Relaxed structures: R-3m As(0001) on Pnnm CaBr2(010)

12 cells of As(0001) on 5 of CaBr2(010), with [10-10] along [100]; the film is strained by +1.1% and −4.1% in the plane and +3.5% along its normal. The learned potential PET-MAD placed the film on the substrate, for up to three pairs of terminations. DFT then relaxed up to 6 Å on each side of the interface, with the rest of the substrate held and the rest of the film rigid, and the same atoms of each slab alone.

The interface (As96Br60Ca30), relaxed in r2SCAN+rVV10:
186
Lattice="0 6.5956 0 -21.6654 0 0 0 0 50.4" pbc="T T F"
Br -21.659 4.556 7.667
Br -17.326 4.556 7.667
Br -12.993 4.556 7.667
Br -8.66 4.556 7.667
Br -4.327 4.556 7.667
Ca -19.494 3.348 8.978
Ca -15.161 3.348 8.978
Ca -10.828 3.348 8.978
Ca -6.495 3.348 8.978
Ca -2.162 3.348 8.978
Br -21.661 1.597 9.94
Br -17.328 1.597 9.94
Br -12.995 1.597 9.94
Br -8.662 1.597 9.94
Br -4.329 1.597 9.94
Br -19.497 4.977 11.306
Br -15.164 4.977 11.306
Br -10.831 4.977 11.306
Br -6.498 4.977 11.306
Br -2.165 4.977 11.306
Ca -17.331 6.592 12.333
Ca -12.998 6.592 12.333
Ca -8.665 6.592 12.333
Ca -4.332 6.592 12.333
Ca 0.001 6.592 12.333
Br -19.499 1.485 13.525
Br -15.166 1.485 13.525
Br -10.833 1.485 13.525
Br -6.5 1.485 13.525
Br -2.167 1.485 13.525
Br -17.332 4.783 14.574
Br -12.999 4.783 14.574
Br -8.666 4.783 14.574
Br -4.333 4.783 14.574
Br 0 4.783 14.574
Ca -19.499 3.298 15.774
Ca -15.166 3.298 15.774
Ca -10.833 3.298 15.774
Ca -6.5 3.298 15.774
Ca -2.167 3.298 15.774
Br -17.332 1.812 16.973
Br -12.999 1.812 16.973
Br -8.666 1.812 16.973
Br -4.333 1.812 16.973
Br 0 1.812 16.973
Br -19.499 5.11 18.023
Br -15.166 5.11 18.023
Br -10.833 5.11 18.023
Br -6.5 5.11 18.023
Br -2.167 5.11 18.023
Ca -17.332 0 19.222
Ca -12.999 0 19.222
Ca -8.666 0 19.222
Ca -4.333 0 19.222
Ca 0 0 19.222
Br -19.499 1.485 20.422
Br -15.166 1.485 20.422
Br -10.833 1.485 20.422
Br -6.5 1.485 20.422
Br -2.167 1.485 20.422
Br -17.332 4.783 21.471
Br -12.999 4.783 21.471
Br -8.666 4.783 21.471
Br -4.333 4.783 21.471
Br 0 4.783 21.471
Ca -19.492 3.29 22.667
Ca -15.165 3.272 22.66
Ca -10.837 3.284 22.665
Ca -6.506 3.309 22.669
Ca -2.162 3.313 22.669
Br -17.333 1.625 23.614
Br -12.997 1.622 23.612
Br -8.665 1.643 23.61
Br -0.001 1.649 23.603
Br -4.332 1.661 23.585
Br -15.172 4.849 25.09
Br -19.535 4.911 25.083
Br -10.791 4.887 25.087
Br -6.479 4.97 25.073
Br -2.176 4.981 25.071
Ca -17.33 0.012 25.97
Ca -8.665 0.091 25.985
Ca 0.002 0.115 25.978
Ca -4.331 0.155 25.958
Ca -12.996 6.586 25.959
Br -15.153 1.525 26.884
Br -19.45 1.587 26.913
Br -10.879 1.563 26.907
Br -6.52 1.656 26.927
Br -2.151 1.667 26.932
As -13.223 0.086 29.534
As -15.078 3.516 29.498
As -16.942 0.082 29.573
As -18.721 3.478 29.65
As -11.421 3.493 29.598
As -20.576 0.037 29.815
As -9.559 0.052 29.755
As -7.817 3.425 29.807
As -0.648 3.408 29.842
As -4.233 3.381 29.902
As -5.994 0.001 29.95
As -2.459 6.589 29.972
As -16.85 2.324 30.818
As -13.282 2.33 30.782
As -15.068 5.645 30.865
As -20.449 2.281 31.033
As -9.691 2.295 30.98
As -18.66 5.6 31.034
As -11.478 5.617 30.974
As -6.061 2.245 31.153
As -2.419 2.238 31.172
As -7.863 5.543 31.213
As -4.237 5.499 31.325
As -0.614 5.525 31.257
As -18.674 1.033 33.56
As -15.069 1.035 33.559
As -11.464 1.034 33.56
As -7.854 1.03 33.563
As -4.238 1.026 33.565
As -0.621 1.028 33.564
As -20.484 4.326 33.566
As -16.873 4.323 33.561
As -13.265 4.323 33.56
As -9.656 4.326 33.565
As -6.043 4.326 33.57
As -2.431 4.326 33.571
As -18.681 3.201 34.858
As -15.07 3.201 34.858
As -11.459 3.201 34.858
As -7.848 3.201 34.858
As -4.237 3.201 34.858
As -0.626 3.201 34.858
As -20.486 6.499 34.858
As -16.875 6.499 34.858
As -13.264 6.499 34.858
As -9.653 6.499 34.858
As -6.042 6.499 34.858
As -2.432 6.499 34.858
As -20.486 2.112 37.255
As -16.875 2.112 37.255
As -13.264 2.112 37.255
As -9.654 2.112 37.255
As -6.043 2.112 37.255
As -2.432 2.112 37.255
As -18.681 5.41 37.255
As -15.07 5.41 37.255
As -11.459 5.41 37.255
As -7.848 5.41 37.255
As -4.237 5.41 37.255
As -0.626 5.41 37.255
As -18.68 0.993 38.559
As -15.069 0.993 38.559
As -11.458 0.993 38.559
As -7.847 0.993 38.559
As -4.236 0.993 38.559
As -0.625 0.993 38.559
As -20.485 4.291 38.559
As -16.874 4.291 38.559
As -13.263 4.291 38.559
As -9.652 4.291 38.559
As -6.042 4.291 38.559
As -2.431 4.291 38.559
As -18.671 3.064 41.322
As -15.06 3.064 41.322
As -11.449 3.064 41.322
As -7.838 3.064 41.322
As -4.227 3.064 41.322
As -0.616 3.064 41.322
As -20.476 6.362 41.322
As -16.865 6.362 41.322
As -13.254 6.362 41.322
As -9.643 6.362 41.322
As -6.032 6.362 41.322
As -2.421 6.362 41.322
As -20.475 1.944 42.641
As -16.864 1.944 42.641
As -13.254 1.944 42.641
As -9.643 1.944 42.641
As -6.032 1.944 42.641
As -2.421 1.944 42.641
As -18.67 5.241 42.641
As -15.059 5.241 42.641
As -11.448 5.241 42.641
As -7.837 5.241 42.641
As -4.226 5.241 42.641
As -0.615 5.241 42.641

The strained slab of R-3m As(0001) alone (As96), relaxed in r2SCAN+rVV10:
96
Lattice="0 6.5956 0 -21.6654 0 0 0 0 26.88" pbc="T T F"
As -13.263 0.124 6.949
As -6.041 0.124 6.95
As -2.429 0.125 6.95
As -18.679 3.424 6.949
As -15.067 3.422 6.95
As -11.456 3.422 6.949
As -7.845 3.422 6.949
As -0.624 3.422 6.95
As -20.484 0.123 6.95
As -16.873 0.124 6.95
As -9.652 0.123 6.95
As -4.235 3.422 6.951
As -20.484 2.308 8.269
As -16.874 2.309 8.269
As -13.262 2.308 8.27
As -9.651 2.308 8.27
As -6.041 2.308 8.271
As -2.429 2.309 8.272
As -18.678 5.607 8.271
As -15.068 5.606 8.271
As -11.458 5.606 8.271
As -7.847 5.606 8.271
As -4.236 5.608 8.27
As -0.625 5.607 8.271
As -18.681 1.058 10.931
As -15.07 1.058 10.931
As -11.459 1.058 10.931
As -7.848 1.058 10.932
As -4.237 1.058 10.932
As -0.626 1.058 10.932
As -20.486 4.356 10.931
As -16.875 4.356 10.931
As -13.264 4.356 10.932
As -9.653 4.356 10.932
As -6.043 4.356 10.932
As -2.432 4.356 10.932
As -18.681 3.229 12.231
As -15.07 3.229 12.231
As -11.459 3.229 12.231
As -7.848 3.229 12.231
As -4.237 3.229 12.231
As -0.626 3.229 12.231
As -20.486 6.527 12.231
As -16.875 6.527 12.231
As -13.264 6.527 12.231
As -9.653 6.527 12.231
As -6.042 6.527 12.231
As -2.432 6.527 12.231
As -20.486 2.14 14.628
As -16.875 2.14 14.628
As -13.265 2.14 14.628
As -9.654 2.14 14.628
As -6.043 2.14 14.628
As -2.432 2.14 14.628
As -18.681 5.438 14.628
As -15.07 5.438 14.628
As -11.459 5.438 14.628
As -7.848 5.438 14.628
As -4.237 5.438 14.628
As -0.626 5.438 14.628
As -18.68 1.021 15.932
As -15.069 1.021 15.932
As -11.458 1.021 15.932
As -7.847 1.021 15.932
As -4.236 1.021 15.932
As -0.625 1.021 15.932
As -20.485 4.319 15.932
As -16.874 4.319 15.932
As -13.263 4.319 15.932
As -9.652 4.319 15.932
As -6.042 4.319 15.932
As -2.431 4.319 15.932
As -18.671 3.092 18.695
As -15.06 3.092 18.695
As -11.449 3.092 18.695
As -7.838 3.092 18.695
As -4.227 3.092 18.695
As -0.616 3.092 18.695
As -20.476 6.39 18.695
As -16.865 6.39 18.695
As -13.254 6.39 18.695
As -9.643 6.39 18.695
As -6.032 6.39 18.695
As -2.422 6.39 18.695
As -20.476 1.972 20.014
As -16.865 1.972 20.014
As -13.254 1.972 20.014
As -9.643 1.972 20.014
As -6.032 1.972 20.014
As -2.421 1.972 20.014
As -18.67 5.269 20.014
As -15.059 5.269 20.014
As -11.448 5.269 20.014
As -7.837 5.269 20.014
As -4.226 5.269 20.014
As -0.616 5.269 20.014
